Relaxed structures: amorphous B60N40 at 2.585 g/cm³

A learned potential made each cell by melting and quenching, and DFT then relaxed it at 0 K.

A cell of the glass, at a fixed density (B60N40), relaxed in r2SCAN+rVV10:
100
Lattice="9.1916 0 0 0 9.1916 0 0 0 9.1916" pbc="T T T"
N 1.586 7.967 0.01
B 0.773 1.752 0.112
B 0.555 6.983 0.076
B 1.934 3.712 0.21
B 4.235 4.444 0.33
N 4.093 7.629 0.252
B 6.566 8.852 0.419
B 6.31 3.279 0.635
N 7.775 3.301 0.683
B 2.784 7.597 0.714
N 7.185 6.323 0.939
B 8.225 9.105 0.938
B 4.361 1.725 1.144
N 0.468 6.104 1.214
B 5.164 8.06 1.236
N 5.635 2.344 1.494
N 0.636 2.037 1.592
B 2.008 2.801 1.59
B 8.3 5.784 1.649
B 8.43 2.621 1.774
B 6.181 6.809 1.896
B 4.051 4.594 1.982
N 2.621 7.185 2.189
N 8.867 8.924 2.226
B 3.114 1.722 2.32
B 1.387 6.264 2.281
B 0.748 0.835 2.601
N 4.62 8.627 2.628
B 3.546 6.046 2.675
B 6.207 2.228 2.834
B 3.262 3.388 2.828
B 5.163 5.618 2.849
B 3.166 8.543 2.773
N 2.284 0.503 2.88
N 7.655 2.325 2.937
N 8.016 5.441 3.03
N 6.818 7.632 3.065
B 8.192 8.176 3.254
N 1.231 5.379 3.401
B 6.738 6.081 3.525
B 2.6 4.891 3.551
B 5.704 8.512 3.551
B 4.018 2.18 3.75
N 0.483 1.489 3.913
B 9.1 5.197 3.887
N 5.415 1.943 3.981
B 8.329 1.825 4.104
B 3.982 6.106 4.259
B 1.749 1.121 4.522
B 3.216 3.523 4.52
B 5.557 5.232 4.516
N 8.601 8.013 4.697
N 2.975 2.026 4.882
N 5.97 8.898 4.967
N 3.905 7.378 5.099
B 4.278 4.505 5.246
B 5.812 1.281 5.25
N 7.532 1.401 5.318
B 0.813 8.078 5.309
N 8.87 5.262 5.381
B 6.448 6.319 5.403
B 7.448 9.012 5.444
N 1.533 0.126 5.638
B 8.075 6.627 5.599
N 1.511 6.903 5.698
B 5.283 7.649 5.728
B 1.024 5.577 5.95
B 2.926 7.008 6.049
B 3.536 1.938 6.225
N 0.034 2.92 6.175
B 5.543 4.959 6.152
B 8.463 4.141 6.298
N 4.904 1.606 6.519
B 8.298 1.856 6.499
N 1.695 4.642 6.762
B 1.691 0.602 6.939
N 7.674 8.685 6.914
B 8.317 7.378 7.05
B 1.197 3.233 7.077
N 2.383 1.976 7.174
N 5.242 7.908 7.221
N 3.259 6.504 7.36
N 7.687 4.201 7.546
B 6.231 4.484 7.642
B 2.701 5.23 7.621
B 7.941 0.814 7.789
B 6.424 8.491 7.813
B 5.141 1.286 7.933
B 4.247 7.341 8.034
N 6.44 0.734 8.426
N 8.658 7.02 8.363
B 1.227 0.027 8.506
B 2.648 1.529 8.593
N 0.7 3.19 8.57
B 8.441 3.636 8.665
N 2.973 4.459 8.793
N 8.981 0.599 8.934
N 4.054 1.386 8.939
N 5.559 4.123 8.892
B 7.425 7.287 9.121

A cell of the glass, at a fixed density (B60N40), relaxed in r2SCAN+rVV10:
100
Lattice="9.1916 0 0 0 9.1916 0 0 0 9.1916" pbc="T T T"
B 6.004 0.851 0.004
N 6.527 7.596 0.041
B 8.298 1.855 0.082
B 8.352 4.43 0.112
B 1.026 6.344 0.083
N 8.978 7.258 0.162
B 1.695 4.102 0.477
N 1.12 0.109 0.678
N 0.501 4.986 0.722
B 3.426 7.146 0.708
N 7.157 4.174 1.028
B 9.138 8.435 0.992
B 4.41 0.12 1.079
N 2.116 6.822 1.064
B 5.839 7.13 1.249
N 1.769 2.97 1.312
N 4.197 3.306 1.284
N 5.716 0.897 1.366
B 3.085 2.398 1.468
N 8.435 1.933 1.556
B 6.064 5.25 1.626
N 4.453 7.768 1.638
N 3.286 0.964 1.85
B 1.891 0.366 2.04
B 7.589 3.164 2.027
B 0.587 2.55 2.097
B 4.67 4.4 2.151
B 0.3 5.01 2.232
N 8.423 8.668 2.224
B 1.64 7.07 2.379
B 5.6 1.708 2.525
B 6.729 6.374 2.587
N 8.856 3.822 2.797
B 8.677 0.809 2.861
N 6.492 2.76 2.92
B 7.484 7.82 2.941
N 1.055 1.42 2.968
N 0.817 6.084 3.004
N 1.849 8.33 2.994
B 4.172 1.149 3.209
B 4.268 7.689 3.179
N 3.86 4.789 3.347
B 3.04 3.751 3.939
N 4.319 8.945 3.93
B 3.92 6.141 3.988
B 2.019 1.547 4.126
N 3.335 2.263 4.065
B 7.294 6.446 4.247
N 8.178 0.968 4.287
B 6.63 3.087 4.272
B 8.415 3.774 4.262
B 0.392 6.341 4.351
N 7.26 7.902 4.401
B 1.461 8.504 4.373
N 1.969 4.022 4.906
B 6.903 4.847 4.893
B 8.506 2.188 5
N 1.813 0.529 5.095
B 8.537 5.311 5.089
N 0.857 7.463 5.128
B 7.61 9.092 5.098
N 5.848 2.295 5.198
B 0.629 4.276 5.246
B 4.331 2.388 5.388
B 4.202 8.916 5.351
B 3.462 6.528 5.658
B 2.867 4.342 6.027
N 4.328 1.016 6.149
B 5.862 1.205 6.071
N 4.054 3.624 6.189
N 3.968 7.762 6.209
N 6.42 4.709 6.299
N 8.832 2.066 6.38
B 1.626 0.634 6.491
N 2.695 5.667 6.609
B 0.787 7.554 6.596
B 0.056 4.911 6.675
B 6.971 0.12 6.791
B 5.229 4.187 6.925
B 8.558 0.695 6.957
B 7.614 5.055 7.02
B 8.858 3.265 7.211
N 0.618 8.955 7.209
B 1.155 6.112 7.346
B 3.75 0.929 7.522
N 2.326 1.127 7.649
B 4.144 7.879 7.677
B 2.798 5.757 8.086
B 7.423 0.812 8.242
B 6.147 8.571 8.213
N 5.212 4.184 8.348
N 7.487 5.45 8.442
B 1.416 0.314 8.507
N 3.707 6.832 8.525
B 4.598 0.088 8.583
N 8.597 3.106 8.593
N 2.761 4.437 8.802
B 7.722 6.815 8.973
B 6.287 4.766 9.131
B 4.053 3.921 9.153

A cell of the glass, at a fixed density (B60N40), relaxed in r2SCAN+rVV10:
100
Lattice="9.1916 0 0 0 9.1916 0 0 0 9.1916" pbc="T T T"
N 8.055 4.685 0.233
N 3.166 7.04 0.232
B 3.512 2.361 0.344
B 1.898 4.754 0.466
B 3.793 8.338 0.462
B 3.853 5.849 0.588
N 1.604 0.692 0.745
B 8.262 0.996 0.79
B 4.897 3.311 0.791
N 7.695 2.31 1.033
B 1.951 2.006 1.227
B 8.79 6.833 1.155
B 5.966 7.154 1.356
N 0.981 7.405 1.375
B 8.162 5.227 1.543
N 4.926 6.169 1.579
B 0.952 8.994 1.779
N 4.097 8.975 1.761
N 8.705 0.224 1.919
N 1.743 5.073 1.932
B 5.537 8.781 1.874
B 7.332 3.003 2.299
B 1.554 6.458 2.379
N 1.672 2.585 2.565
B 5.146 3.651 2.599
N 7.784 4.379 2.644
N 6.364 0.182 2.854
B 3.416 0.301 2.903
B 1.739 4.025 2.918
B 4.798 6.013 3.019
N 1.855 0.151 3.145
B 6.293 7.771 3.063
B 8.046 0.404 3.233
N 6.092 2.685 3.227
B 1.656 1.61 3.578
N 4.635 4.696 3.569
B 5.637 1.194 3.684
N 1.809 6.891 3.741
N 5.159 7.179 3.829
B 7.746 7.242 3.829
N 4.113 1.052 3.927
B 7.901 4.694 4.088
B 1.748 8.285 4.231
N 8.421 8.442 4.17
N 1.784 4.447 4.318
N 7.95 6.061 4.627
B 8.017 1.652 4.724
B 6.544 2.795 4.747
B 2.018 5.845 4.727
N 6.385 1.29 4.967
N 1.917 1.982 5.006
B 4.591 4.704 5.035
B 3.523 1.593 5.149
B 8.003 3.43 5.111
B 4.977 7.326 5.233
B 1.699 3.469 5.343
B 8.561 8.701 5.573
N 1.769 8.751 5.615
N 8.792 0.948 5.937
N 4.473 6.06 5.893
B 1.212 0.959 6.003
B 6.076 0.5 6.117
B 4.646 3.491 6.127
B 8.241 6.327 6.062
N 5.307 8.456 6.111
B 2.706 6.289 6.258
N 8.386 7.714 6.56
B 4.08 2.044 6.72
B 8.272 3.856 6.657
B 2.017 7.817 6.684
N 1.678 3.847 6.787
N 8.379 5.258 7.012
B 3.324 3.614 7.208
B 5.216 5.778 7.223
N 6.653 1.143 7.313
B 1.896 5.246 7.271
B 8.144 1.366 7.377
N 1.52 1.409 7.452
B 5.14 8.123 7.531
B 0.954 2.823 7.806
N 8.536 2.847 7.781
B 2.827 2.015 7.909
B 5.694 2.004 7.872
B 5.011 4.232 7.852
N 5.823 6.873 7.909
N 1.291 8.111 8.029
B 8.813 8.092 7.978
B 4.238 1.191 8.293
B 8.699 5.571 8.431
B 1.083 0.412 8.531
N 8.672 0.444 8.54
N 4.386 8.931 8.467
N 1.239 5.647 8.603
N 5.933 3.263 8.703
N 8.237 7.055 8.952
B 2.115 3.168 9.118
B 7.636 3.304 9.06
B 3.567 4.212 9.052
B 6.712 7 9.05
B 1.718 7.075 9.06

A cell of the glass, at a fixed density (B60N40), relaxed in r2SCAN+rVV10:
100
Lattice="9.1916 0 0 0 9.1916 0 0 0 9.1916" pbc="T T T"
B 6.961 8.163 0.031
B 1.321 1.367 0.089
N 4.847 1.647 0.227
N 6.759 3.377 0.434
N 4.024 7.319 0.427
B 6.283 2.001 0.521
N 5.881 5.633 0.522
B 1.379 8.771 0.699
B 3.772 2.296 0.899
B 1.771 5.956 0.866
B 2.787 4.659 0.982
B 8.69 1.581 1.194
B 7.031 6.085 1.195
B 5.158 6.747 1.234
B 2.875 8.074 1.164
N 7.2 1.109 1.292
B 7.86 3.857 1.285
N 0.91 0.85 1.404
N 6.653 7.544 1.401
B 1.085 7.328 1.594
N 8.035 5.245 1.703
N 8.895 2.966 1.774
B 3.67 3.541 2.07
B 6.499 1.151 2.632
B 3.434 5.337 2.624
N 4.557 6.44 2.628
B 3.028 8.841 2.598
B 1.713 0.666 2.655
B 0.516 3.764 2.694
B 9.09 5.327 2.737
B 5.195 3.556 2.8
B 9.082 7.609 2.847
B 7.252 7.89 2.87
N 5.739 2.213 3.134
B 2.917 2.851 3.462
B 5.697 5.935 3.462
B 4.122 7.825 3.478
N 6.708 0.033 3.614
N 5.748 4.529 3.712
N 0.889 0.95 3.78
N 9.133 6.344 3.849
N 1.406 3.306 3.851
N 2.748 5.499 3.886
N 6.709 6.823 3.862
B 0.099 8.908 4.013
B 2.601 8.371 4.204
B 0.923 7.48 4.256
B 7.901 0.583 4.393
B 0.43 2.143 4.386
B 5.438 8.532 4.419
N 3.709 2.304 4.517
B 5.142 2.29 4.475
B 1.982 4.546 4.624
B 2.997 6.77 4.634
N 8.228 1.949 4.834
B 7.776 6.338 4.83
B 6.456 4.153 4.908
N 2.735 0.132 5.499
N 7.413 5 5.456
N 5.954 2.893 5.627
B 9.093 8.307 5.622
B 3.222 1.698 5.775
N 5.184 8.722 5.842
N 1.937 4.687 6.038
N 8.09 7.33 5.959
B 7.415 2.169 6.119
N 3.197 6.894 6.079
B 1.513 0.751 6.196
N 1.816 2.152 6.298
B 3.668 8.404 6.324
N 0.398 0.029 6.637
B 7.95 4.596 6.709
B 1.683 3.504 6.827
B 2.394 5.945 6.787
N 7.214 0.851 6.929
N 4.168 1.921 6.94
B 5.055 3.009 6.895
B 6.131 9.096 6.911
N 8.064 3.206 7.019
B 8.171 6.983 7.314
B 8.52 0.423 7.624
N 8.406 5.593 7.673
N 5.009 4.077 7.916
N 3.44 8.865 7.851
B 9.009 2.852 7.989
B 0.533 5.304 8.139
B 3.856 1.359 8.238
N 0.926 3.834 8.169
N 5.9 8.39 8.249
B 1.684 6.527 8.333
B 3.648 4.548 8.354
N 8.314 8.072 8.438
B 2.158 8.368 8.515
N 9.145 1.55 8.635
B 4.537 8.186 8.563
B 2.332 3.548 8.771
B 5.871 4.38 9.029
B 3.214 6.061 9.043
B 0.515 7.772 8.952
N 2.602 2.041 9.069
